Relaxed point defects in AcYS3 (Pnma)

Each is one defect in a periodic cell, named by the atoms that it adds and removes. Nearby atoms may have rearranged, and its site needn't be the most stable one. Unless it was free, the lattice is the bulk crystal's, which may come from another functional.

P in place of one S atom (Ac12PS35Y12, charge +1), loosely relaxed in r2SCAN+rVV10:
60
Lattice="-7.5313 0 6.8953 0 -10.0929 6.8953 7.5313 10.0929 6.8953" pbc="T T T"
S -1.462 0.53 2.174
Ac 0.605 2.42 3.135
Y -3.76 0.036 3.511
Ac -0.624 -2.502 3.701
S 1.406 -0.523 4.666
S -2.361 -4.527 5.72
S -2.334 -0.543 5.707
S -0.242 2.681 6.002
S -0.308 -7.593 6.072
Ac -4.442 -2.534 6.565
Y 0.006 -5.058 6.911
Y 0.012 0.121 6.879
Ac 4.452 2.503 7.038
Ac -3.077 2.609 7.083
S 0.26 -2.465 7.608
S -5.191 0.675 8.094
S 2.406 4.484 8.107
S 2.31 -5.668 8.186
S 2.309 0.678 8.205
S -1.454 4.557 9.019
S -1.41 0.687 9.118
S 6.091 4.337 9.079
S -1.41 -5.619 9.151
S -3.683 -2.487 9.433
S 4.036 7.512 9.889
Ac 0.619 2.724 10.025
Y -3.823 -5.044 10.32
Y 3.75 -4.933 10.328
Ac -0.91 -2.514 10.309
Y 3.798 -0.073 10.309
Y -3.794 0.086 10.304
Y 3.815 4.895 10.41
S -4.099 -7.549 11.221
S -4.19 2.632 11.187
S 3.312 2.385 11.28
S -6.126 -4.432 11.597
S 1.417 5.569 11.574
P 1.568 -3.622 11.653
S 1.581 -1.422 11.671
S -2.359 -4.36 12.489
S 5.207 -0.657 12.518
S -2.327 -0.627 12.466
S -2.302 5.582 12.548
S -0.26 2.389 12.848
Ac -4.457 -2.488 13.506
Y 0.019 -4.839 13.747
Y 0.018 -0.132 13.803
Y 0.029 4.936 13.789
Y 0.005 10.047 13.776
Ac 3.371 -2.581 13.95
Ac 4.433 2.492 14.004
S 0.282 7.505 14.627
S 0.5 -2.497 14.885
S 2.383 0.55 15.024
S 2.319 4.313 15.056
S -1.439 0.596 15.931
S -3.331 -2.501 16.2
Ac 0.642 2.455 17.048
Ac -0.667 -2.581 17.526
S 1.403 -0.618 18.466

P in place of one S atom (Ac12PS35Y12, charge +3), loosely relaxed in r2SCAN+rVV10:
60
Lattice="-7.5313 0 6.8953 0 -10.0929 6.8953 7.5313 10.0929 6.8953" pbc="T T T"
S -1.489 0.478 2.148
Ac 0.541 2.362 3.119
Y -3.765 0.01 3.51
Ac -0.627 -2.55 3.704
S 3.209 2.545 4.466
S 1.39 -0.569 4.683
S -2.33 -4.505 5.696
S -2.369 -0.534 5.734
S -0.322 2.624 5.988
S -0.287 -7.611 6.097
Ac -4.438 -2.561 6.608
Y 0.021 -5.073 6.933
Y 0 0.095 6.887
Ac -3.172 2.493 7.03
Ac 4.464 2.465 7.116
S 0.264 -2.472 7.605
S -5.212 0.627 8.129
S 2.395 4.494 8.053
S 2.311 0.661 8.248
S 2.301 -5.708 8.323
S -1.452 4.502 9.027
S -1.422 0.656 9.149
S 6.09 4.297 9.082
S -1.398 -5.624 9.152
S 3.708 -2.603 9.541
S -3.682 -2.473 9.486
S 4.048 7.517 9.821
Ac 0.664 2.66 10.075
Y -3.775 -5.039 10.319
Ac -0.925 -2.33 10.296
Y -3.826 0.091 10.342
Y 3.85 0.082 10.374
Y -3.627 4.857 10.428
Y 3.818 4.941 10.393
P 2.034 -2.987 10.843
S -4.075 -7.555 11.171
S 3.346 2.455 11.32
S 1.396 5.571 11.549
S -6.074 -4.451 11.636
S 1.638 -1.043 11.688
S -2.249 -4.286 12.458
S 5.24 -0.72 12.485
S -2.355 -0.578 12.52
S -2.288 5.639 12.551
S -0.28 2.4 12.863
Ac -4.494 -2.491 13.399
Y -0.05 -5.006 13.817
Y 0.015 -0.088 13.818
Y 0.041 4.943 13.807
Y 0.007 10.015 13.771
Ac 3.352 -2.525 13.922
Ac 4.453 2.518 14.07
S 0.288 7.488 14.646
S 0.419 -2.573 14.669
S 2.375 0.538 15.027
S 2.332 4.345 15.07
S -1.405 0.463 15.98
Ac 0.655 2.452 17.073
Ac -0.63 -2.578 17.483
S 1.403 -0.662 18.46

P in place of one S atom (Ac12PS35Y12, charge +2, atomic moments summing to 0.5 μB), loosely relaxed in r2SCAN+rVV10:
60
Lattice="-7.5313 0 6.8953 0 -10.0929 6.8953 7.5313 10.0929 6.8953" pbc="T T T"
S -1.474 0.503 2.159
Ac 0.584 2.386 3.125
Y -3.758 0.043 3.515
Ac -0.611 -2.509 3.696
S 3.305 2.629 4.334
S 1.394 -0.534 4.683
S -2.368 -4.541 5.716
S -2.349 -0.54 5.718
S -0.277 2.652 5.995
S -0.291 -7.589 6.097
Ac -4.448 -2.547 6.56
Y -0.007 -5.05 6.927
Y -0.003 0.101 6.89
Ac 4.452 2.492 7.051
Ac -3.121 2.578 7.076
S 0.263 -2.468 7.657
S -5.195 0.663 8.1
S 2.407 4.496 8.063
S 2.312 0.658 8.209
S 2.286 -5.652 8.254
S -1.439 4.531 9.01
S -1.424 0.678 9.133
S 6.09 4.321 9.064
S -1.406 -5.604 9.177
S -3.74 -2.475 9.444
S 4.141 -2.542 9.367
S 4.035 7.51 9.913
Ac 0.647 2.7 10.021
Y -3.829 -5.036 10.327
Ac -0.997 -2.45 10.303
Y 3.842 -0.053 10.292
Y -3.823 0.098 10.323
Y -3.69 5.086 10.334
Y 3.818 4.889 10.397
S -4.097 -7.545 11.214
S 3.326 2.379 11.275
S 1.414 5.559 11.55
S -6.119 -4.431 11.627
P 1.599 -3.452 11.627
S 1.565 -1.322 11.619
S -2.35 -4.343 12.496
S -2.345 -0.609 12.484
S 5.245 -0.649 12.483
S -2.278 5.61 12.535
S -0.268 2.392 12.829
Ac -4.467 -2.484 13.523
Y -0.024 -4.915 13.756
Y 0.021 -0.105 13.792
Y 0.042 4.935 13.784
Y 0.017 10.044 13.772
Ac 3.477 -2.519 13.982
Ac 4.439 2.504 14.009
S 0.271 7.5 14.622
S 0.534 -2.539 14.751
S 2.398 0.526 15.005
S 2.315 4.311 15.068
S -1.402 0.556 15.93
Ac 0.641 2.457 17.069
Ac -0.632 -2.574 17.47
S 1.406 -0.619 18.456
